Relaxed structures: F-43m BN(110) on I4/mmm Bi2O2Se(112)

8 cells of BN(110) on 2 of Bi2O2Se(112), with [3-3-2] along [3-1-1]; the film is strained by +2.4% and −2.5% in the plane and +0.6% along its normal. The learned potential PET-MAD placed the film on the substrate, for up to three pairs of terminations. DFT then relaxed up to 6 Å on each side of the interface, with the rest of the substrate held and the rest of the film rigid, and the same atoms of each slab alone.

The interface (B88Bi36N88O36Se18), relaxed in r2SCAN+rVV10:
266
Lattice="5.4935 6.7008 0 -5.4935 6.7008 0 0 0 50.4" pbc="T T F"
Bi -2.749 7.505 7.181
Bi 2.745 7.505 7.181
Se -0.007 2.231 7.542
O -4.059 5.794 7.519
O -1.439 5.794 7.518
O 1.435 5.794 7.519
O 4.054 5.794 7.518
Se -0.007 8.931 7.542
Bi -2.75 4.15 8.153
Bi 2.744 4.15 8.153
Bi -0.002 6.309 9.105
Bi -0.002 13.009 9.105
O -1.4 4.517 9.921
O 1.396 4.517 9.924
Se -2.748 7.884 9.906
Se 2.746 7.884 9.906
O -1.4 11.218 9.921
O 1.396 11.218 9.924
Bi 0.001 2.854 10.607
Bi 0.001 9.555 10.607
Bi -2.747 5.118 11.703
Bi 2.747 5.119 11.703
Se 0 0.055 12.438
O -1.373 3.405 12.438
O 1.373 3.405 12.438
Se 0 6.756 12.438
O -1.373 10.106 12.438
O 1.373 10.106 12.438
Bi -2.747 8.393 13.174
Bi 2.747 8.393 13.174
Bi 0 3.993 14.208
Bi 0 10.693 14.208
O -1.373 2.279 14.944
O 1.373 2.279 14.944
Se -2.747 5.63 14.944
Se 2.747 5.63 14.944
O -1.373 8.98 14.944
O 1.373 8.98 14.944
Bi 0 0.566 15.68
Bi 0 7.267 15.68
Bi -2.747 9.567 16.714
Bi 2.747 9.568 16.714
Se 0 4.504 17.449
O -4.12 7.854 17.449
O -1.373 7.854 17.449
O 1.373 7.854 17.449
O 4.12 7.854 17.449
Se 0 11.204 17.449
Bi -2.747 6.141 18.185
Bi 2.747 6.141 18.185
Bi 0 1.741 19.219
Bi 0 8.441 19.219
Se -2.747 3.378 19.955
Se 2.747 3.378 19.955
O -4.12 6.728 19.955
O -1.373 6.728 19.955
O 1.373 6.728 19.955
O 4.12 6.728 19.955
Bi 0 5.015 20.69
Bi 0 11.716 20.69
Bi -2.747 7.316 21.724
Bi 2.747 7.316 21.724
Se 0 2.252 22.46
O -4.12 5.602 22.46
O -1.373 5.602 22.46
O 1.373 5.602 22.46
O 4.12 5.602 22.46
Se 0 8.953 22.46
Bi -2.723 3.941 23.191
Bi 2.697 3.944 23.231
Bi -0.002 12.876 24.189
Bi -0.008 6.247 24.375
O -1.406 4.533 24.985
O 1.368 4.511 25.031
Se -2.835 7.809 25.001
Se 2.785 7.811 25.007
O 1.382 11.242 24.961
O -1.421 11.258 25.041
Bi -0.045 2.819 25.802
Bi -0.058 9.487 25.83
Bi -2.788 4.96 26.739
Bi 2.706 4.907 26.839
Se -0.007 6.699 27.252
O -1.501 3.335 27.36
O 1.373 3.266 27.44
O -1.483 9.935 27.44
O 1.372 10.043 27.364
Bi 2.715 8.323 27.742
Bi -2.857 8.263 27.821
Se -0.15 0.338 28.035
N 2.151 4.069 30.329
N 2.808 6.575 30.348
B -5.063 7.127 30.269
N -3.992 8.262 30.305
N 0.836 12.375 30.346
N -1.295 4.894 30.356
N -0.595 7.402 30.372
N 3.488 9.09 30.354
N 0.119 9.887 30.361
B 1.184 2.972 30.529
B -0.152 11.314 30.53
B -2.272 3.814 30.581
B 1.85 5.48 30.558
B -1.568 6.31 30.582
B 2.525 7.988 30.603
B -0.864 8.822 30.577
N -0.543 0.693 31.548
B -1.032 2.144 31.566
N 0.137 3.212 31.587
B 3.082 3.848 31.573
N -3.298 4.055 31.637
B -0.362 4.674 31.586
B -3.808 5.52 31.587
N 0.815 5.726 31.612
B 3.779 6.354 31.563
N -2.623 6.575 31.611
B 0.32 7.188 31.604
B -3.123 8.035 31.576
N 1.498 8.238 31.636
N -1.93 9.085 31.605
B 1.014 9.703 31.609
N -1.228 11.59 31.583
B 0.318 0.486 32.882
N -1.901 2.368 32.906
B 1.012 2.997 32.918
B -2.42 3.833 32.93
N 2.213 4.052 32.905
N -1.226 4.887 32.915
B 1.702 5.513 32.926
N -4.659 5.726 32.913
B -1.743 6.355 32.926
N 2.902 6.561 32.908
N -0.541 7.397 32.921
B 2.391 8.024 32.934
N -3.972 8.236 32.898
B -1.055 8.864 32.926
N 0.143 9.909 32.922
B -0.36 11.38 32.92
N -0.54 0.699 34.187
B -1.055 2.164 34.187
N 0.147 3.212 34.187
B 3.065 3.84 34.187
N -3.287 4.049 34.187
B -0.368 4.677 34.187
B -3.802 5.515 34.187
N 0.833 5.724 34.187
B 3.752 6.353 34.187
N -2.6 6.562 34.187
B 0.318 7.19 34.187
B -3.115 8.028 34.187
N 1.52 8.237 34.187
N -1.914 9.075 34.187
B 1.005 9.703 34.187
N -1.227 11.587 34.187
B 0.318 0.489 35.471
N -1.913 2.374 35.471
B 1.005 3.002 35.471
B -2.428 3.84 35.471
N 2.207 4.049 35.471
N -1.227 4.887 35.471
B 1.692 5.515 35.471
N -4.66 5.724 35.471
B -1.742 6.353 35.471
N 2.893 6.562 35.471
N -0.54 7.399 35.471
B 2.378 8.028 35.471
N -3.974 8.237 35.471
B -1.055 8.865 35.471
N 0.147 9.912 35.471
B -0.368 11.378 35.471
N -0.54 0.699 36.755
B -1.055 2.164 36.755
N 0.147 3.212 36.755
B 3.065 3.84 36.755
N -3.287 4.049 36.755
B -0.368 4.677 36.755
B -3.802 5.515 36.755
N 0.833 5.724 36.755
B 3.752 6.353 36.755
N -2.6 6.562 36.755
B 0.318 7.19 36.755
B -3.115 8.028 36.755
N 1.52 8.237 36.755
N -1.914 9.075 36.755
B 1.005 9.703 36.755
N -1.227 11.587 36.755
B 0.318 0.489 38.039
N -1.913 2.374 38.039
B 1.005 3.002 38.039
B -2.428 3.84 38.039
N 2.207 4.049 38.039
N -1.227 4.887 38.039
B 1.692 5.515 38.039
N -4.66 5.724 38.039
B -1.742 6.353 38.039
N 2.893 6.562 38.039
N -0.54 7.399 38.039
B 2.378 8.028 38.039
N -3.974 8.237 38.039
B -1.055 8.865 38.039
N 0.147 9.912 38.039
B -0.368 11.378 38.039
N -0.54 0.699 39.323
B -1.055 2.164 39.323
N 0.147 3.212 39.323
B 3.065 3.84 39.323
N -3.287 4.049 39.323
B -0.368 4.677 39.323
B -3.802 5.515 39.323
N 0.833 5.724 39.323
B 3.752 6.353 39.323
N -2.6 6.562 39.323
B 0.318 7.19 39.323
B -3.115 8.028 39.323
N 1.52 8.237 39.323
N -1.914 9.075 39.323
B 1.005 9.703 39.323
N -1.227 11.587 39.323
B 0.322 0.488 40.581
N -1.912 2.373 40.598
B 1.009 3.001 40.581
B -2.425 3.838 40.581
N 2.208 4.048 40.598
N -1.226 4.886 40.598
B 1.695 5.514 40.581
N -4.659 5.723 40.598
B -1.738 6.351 40.581
N 2.895 6.561 40.598
N -0.539 7.398 40.598
B 2.382 8.027 40.581
N -3.972 8.236 40.598
B -1.051 8.864 40.581
N 0.148 9.911 40.598
B -0.365 11.377 40.581
N -0.557 0.7 41.906
B -1.053 2.162 41.924
N 0.13 3.213 41.906
B 3.067 3.838 41.924
N -3.304 4.05 41.906
B -0.366 4.675 41.924
B -3.8 5.513 41.924
N 0.816 5.725 41.906
B 3.754 6.35 41.924
N -2.617 6.563 41.906
B 0.321 7.188 41.924
B -3.113 8.026 41.924
N 1.503 8.238 41.906
N -1.93 9.076 41.906
B 1.007 9.701 41.924
N -1.244 11.589 41.906
B 1.191 2.954 42.947
B -2.242 3.792 42.947
B 1.878 5.467 42.947
B -1.555 6.305 42.947
B -4.989 7.142 42.947
B 2.565 7.98 42.947
B -0.869 8.818 42.947
B -0.182 11.33 42.947
N 2.152 4.049 43.167
N -1.282 4.886 43.167
N 2.838 6.561 43.167
N -0.595 7.399 43.167
N -4.029 8.237 43.167
N 3.525 9.074 43.167
N 0.092 9.912 43.167
N 0.778 12.425 43.167
